Relaxed surfaces of CoP (Pnma)

Miller indices refer to the conventional cell with roughly a = 5.1 Å, b = 3.3 Å, c = 5.6 Å. A slab's termination, or an adsorbate's site, needn't be the most stable one. Unless it was free, the lattice is the bulk crystal's, which may come from another functional.

A (011) slab with O added as an adsorbate (Co12OP12), relaxed in RPBE with the first 14 atoms held:
25
Lattice="5.0994 0 0 0 6.4769 0 0 0 21.5668" pbc="T T F"
P 3.492 0.726 5.801
P 4.157 3.964 5.801
Co 5.071 2.054 6.739
Co 2.578 5.292 6.739
Co 2.618 2.631 6.919
Co 5.031 5.869 6.919
P 1.613 0.722 7.489
P 0.937 3.96 7.489
P 4.079 2.402 8.636
P 3.57 5.641 8.636
Co 5.07 0.566 9.479
Co 2.579 3.804 9.479
Co 2.52 1.004 9.588
Co 0.029 4.242 9.588
P 1.017 2.399 10.424
P 1.544 5.645 10.42
P 4.172 0.86 11.584
P 3.512 4.104 11.584
Co 2.485 2.195 12.103
Co 0.087 5.43 12.127
Co 0.032 2.764 12.319
Co 2.53 6.002 12.306
P 0.95 0.864 13.245
P 1.561 4.102 13.272
O 1.915 4.126 14.734

A (011) slab with O added as an adsorbate (Co12OP12), relaxed in RPBE with the first 14 atoms held:
25
Lattice="5.0994 0 0 0 6.4769 0 0 0 21.5668" pbc="T T F"
P 3.492 0.726 5.801
P 4.157 3.964 5.801
Co 5.071 2.054 6.739
Co 2.578 5.292 6.739
Co 2.618 2.631 6.919
Co 5.031 5.869 6.919
P 1.613 0.722 7.489
P 0.937 3.96 7.489
P 4.079 2.402 8.636
P 3.57 5.641 8.636
Co 5.07 0.566 9.479
Co 2.579 3.804 9.479
Co 2.52 1.004 9.588
Co 0.029 4.242 9.588
P 1.016 2.392 10.466
P 1.539 5.644 10.454
P 3.534 4.104 11.459
P 4.166 0.885 11.591
Co 0.062 5.492 12.138
Co 2.489 2.228 12.21
Co 0.024 2.723 12.347
Co 2.542 5.98 12.356
P 0.999 0.854 13.298
P 1.952 4.083 13.484
O 0.341 4.149 13.745
